Relaxed surfaces of RuN5Ti2Sr2 (Immm)

Miller indices refer to the conventional cell with roughly a = 3.9 Å, b = 3.9 Å, c = 18.1 Å. A slab's termination, or an adsorbate's site, needn't be the most stable one. Unless it was free, the lattice is the bulk crystal's, which may come from another functional.

A (021) slab (60 N, 12 Ru, 24 Sr and 24 Ti atoms), relaxed in r2SCAN:
120
Lattice="3.7424 0 0 0 36.8944 0 0 0 25.3252" pbc="T T F"
N 1.871 4.681 7.655
N 1.871 13.766 7.655
N 1.871 23.128 7.655
N 1.871 32.213 7.655
Ru 0 -0.001 7.786
N 1.871 0 7.775
Ti 0 3.801 7.815
Ti 0 14.645 7.816
Ru 0 18.447 7.786
N 1.871 18.447 7.775
Ti 0 22.249 7.815
Ti 0 33.093 7.816
Sr 0 7.094 7.91
Sr 0 11.353 7.91
Sr 0 25.541 7.91
Sr 0 29.8 7.91
N 0 2.014 7.973
N 0 16.433 7.974
N 0 20.461 7.973
N 0 34.88 7.974
Ru 1.871 9.223 9.447
Ru 1.871 27.671 9.447
N 0 9.223 9.464
N 0 27.671 9.464
N 1.871 7.05 9.595
N 1.871 11.397 9.595
N 1.871 25.497 9.595
N 1.871 29.844 9.595
N 0 4.424 9.664
Ti 1.871 5.212 9.662
Ti 1.871 13.235 9.663
N 0 14.023 9.664
N 0 22.872 9.664
Ti 1.871 23.66 9.662
Ti 1.871 31.682 9.663
N 0 32.47 9.664
Sr 1.871 1.823 9.786
Sr 1.871 16.624 9.787
Sr 1.871 20.27 9.786
Sr 1.871 35.071 9.787
Sr 0 7.345 11.625
Sr 0 11.101 11.625
Sr 0 25.792 11.625
Sr 0 29.548 11.625
Ti 0 3.921 11.708
N 1.871 4.739 11.65
N 1.871 13.709 11.65
Ti 0 14.526 11.708
Ti 0 22.369 11.708
N 1.871 23.186 11.65
N 1.871 32.156 11.65
Ti 0 32.973 11.708
Ru 0 0 11.812
N 1.871 0 11.814
N 0 2.132 11.764
N 0 16.316 11.765
Ru 0 18.448 11.812
N 1.871 18.447 11.814
N 0 20.579 11.764
N 0 34.763 11.765
N 0 9.223 13.511
Ru 1.871 9.223 13.513
N 0 27.671 13.511
Ru 1.871 27.67 13.513
Ti 1.871 5.302 13.617
N 1.871 7.092 13.561
N 1.871 11.355 13.561
Ti 1.871 13.145 13.617
Ti 1.871 23.749 13.617
N 1.871 25.539 13.561
N 1.871 29.802 13.561
Ti 1.871 31.592 13.617
Sr 1.871 1.878 13.701
N 0 4.485 13.675
N 0 13.962 13.675
Sr 1.871 16.57 13.7
Sr 1.871 20.326 13.701
N 0 22.932 13.675
N 0 32.409 13.675
Sr 1.871 35.017 13.7
Sr 0 7.401 15.539
Sr 0 11.047 15.538
Sr 0 25.848 15.539
Sr 0 29.494 15.538
N 0 2.173 15.73
Ti 0 4.011 15.663
N 1.871 4.799 15.662
N 1.871 13.648 15.661
Ti 0 14.436 15.662
N 0 16.274 15.73
N 0 20.621 15.73
Ti 0 22.458 15.663
N 1.871 23.246 15.662
N 1.871 32.095 15.661
Ti 0 32.883 15.662
N 0 34.721 15.73
Ru 0 0 15.878
N 1.871 0 15.861
Ru 0 18.447 15.878
N 1.871 18.447 15.861
Sr 1.871 2.129 17.415
N 1.871 7.209 17.352
N 1.871 11.238 17.351
Sr 1.871 16.318 17.415
Sr 1.871 20.577 17.415
N 1.871 25.657 17.352
N 1.871 29.685 17.351
Sr 1.871 34.765 17.415
Ti 1.871 5.422 17.51
Ru 1.871 9.224 17.54
Ti 1.871 13.025 17.509
Ti 1.871 23.869 17.51
Ru 1.871 27.671 17.54
Ti 1.871 31.473 17.509
N 0 9.224 17.55
N 0 27.671 17.55
N 0 4.543 17.67
N 0 13.905 17.67
N 0 22.99 17.67
N 0 32.352 17.67

A (105) slab (40 N, 8 Ru, 16 Sr and 16 Ti atoms), relaxed in r2SCAN:
80
Lattice="7.94 0 0 -1.9854 13.138 0 0 0 25.9094" pbc="T T F"
N -0.111 4.129 8.219
N 3.966 4.122 8.245
Sr 1.925 2.903 8.381
N 1.931 0.042 8.456
N -0.037 7.505 8.531
N 3.893 7.497 8.52
Sr 5.902 2.705 8.604
Ti 1.928 7.584 8.941
Ti 5.898 7.618 8.925
Sr 3.919 10.249 9.032
Sr -0.058 10.284 9.107
Ru 0.3 0.115 9.331
Ru 3.563 0.114 9.342
Ti -0.076 5.482 9.294
Ti 3.93 5.481 9.309
N 1.926 5.877 9.77
N 5.897 5.959 9.836
N 5.886 9.002 10.104
N 1.945 8.999 10.168
N 1.995 11.718 10.16
N 5.847 11.725 10.187
N -0.129 1.564 10.412
N 3.972 1.57 10.418
N -0.071 4.724 11.294
N 3.921 4.749 11.332
Ti 1.909 5.041 11.594
Ti 5.913 5.062 11.62
Ru 1.977 10.414 11.634
Ru 5.852 10.425 11.635
Sr -0.062 7.785 11.679
Sr 3.921 7.778 11.673
Sr 3.919 13.107 11.667
Ti -0.07 2.828 11.846
Ti 3.92 2.838 11.848
Sr -0.069 13.095 11.854
N 1.925 3.066 12.241
N 5.895 3.098 12.267
N 1.891 6.292 12.91
N 5.93 6.325 12.96
N 1.928 9.146 13.009
N 5.898 9.167 12.982
N 1.959 11.993 13.053
N 5.861 12.012 13.063
N -0.062 2.078 13.743
N 3.911 2.111 13.775
Sr 3.893 5.223 14.144
Ti 1.919 2.335 14.158
Ti 5.901 2.343 14.163
Sr -0.046 5.2 14.33
Sr -0.057 10.533 14.318
Sr 3.915 10.527 14.314
Ti 3.928 0.125 14.396
Ti 7.864 0.115 14.383
Ru 1.882 7.887 14.354
Ru 5.949 7.898 14.362
N 1.933 0.419 14.663
N 5.889 0.445 14.703
N 1.853 3.607 15.589
N 5.956 3.596 15.611
N 1.878 6.586 15.795
N 5.97 6.595 15.838
N 5.917 9.294 15.834
N 1.916 9.328 15.878
N 1.928 12.413 16.214
N 5.897 12.367 16.173
Ru 2.28 5.061 16.663
Ru 5.549 5.069 16.661
Ti -0.073 12.828 16.686
Ti 3.929 12.824 16.703
Sr 3.903 8.03 16.888
Sr -0.04 8.062 16.963
Ti 1.928 10.711 17.065
Ti 5.899 10.703 17.06
Sr -0.06 2.457 17.411
N 3.911 5.146 17.534
N -0.075 10.81 17.476
N 3.932 10.801 17.464
Sr 3.922 2.279 17.578
N 1.885 1.051 17.748
N 5.946 1.037 17.78
